Relaxed crystal structures

CdSnTeO6 (P312), relaxed in r2SCAN:
{"group": "P312", "cell": {"a": 5.284, "c": 4.806}, "sites": [["Cd", "1a", 0, 0, 0], ["Sn", "1d", "1/3", "2/3", 0.5], ["Te", "1f", "2/3", "1/3", 0.5], ["O", "6l", 0.3737, 0.0181, 0.7239]]}

TeO2 (Fdd2), relaxed in PBE0:
{"group": "Fdd2", "cell": {"a": 10.364, "b": 8.243, "c": 4.588}, "sites": [["Te", "8a", 0, 0, 0], ["O", "16b", 0.1869, 0.1031, 0.9735]]}

TeO2 (I212121), relaxed in r2SCAN:
{"group": "I2_12_12_1", "cell": {"a": 7.435, "b": 5.255, "c": 5.131}, "sites": [["Te", "4c", 0, 0.25, 0.9967], ["O", "4b", 0.25, 0.3819, 0], ["O", "4a", 0.081, 0, 0.25]]}
